Relaxed structures: AuAl2 with Pd on 3 of 7 Au sites and Sn on 3 of 14 Al sites

The cell and atoms relaxed within their starting symmetry. The learned potential PET-MAD chose the sites of any additives.

The crystal (Al11Au4Pd3Sn3), relaxed in r2SCAN:
21
Lattice="7.4464 0.0072 0.0097 -1.2339 7.346 0.0123 -1.2331 -1.457 7.2063" pbc="T T T"
Al 6.198 2.282 0.259
Sn 3.679 6.908 0.805
Pd 3.676 1.91 0.989
Al 2.474 4.137 1.185
Al 1.3 1.469 1.776
Au 0.041 3.732 1.976
Al -1.243 6.137 2.334
Sn 4.912 3.383 2.824
Pd 3.794 5.752 3.196
Al 3.727 0.655 3.361
Sn 1.288 5.241 3.894
Au 1.202 0.309 4.112
Al 0.009 2.529 4.462
Al 6.201 -0.204 4.894
Au 4.953 2.071 5.249
Al 3.739 4.42 5.45
Al 2.454 1.704 5.965
Pd 1.216 3.936 6.198
Al 1.268 -0.992 6.449
Al -1.186 3.585 6.931
Au -2.374 5.888 7.194
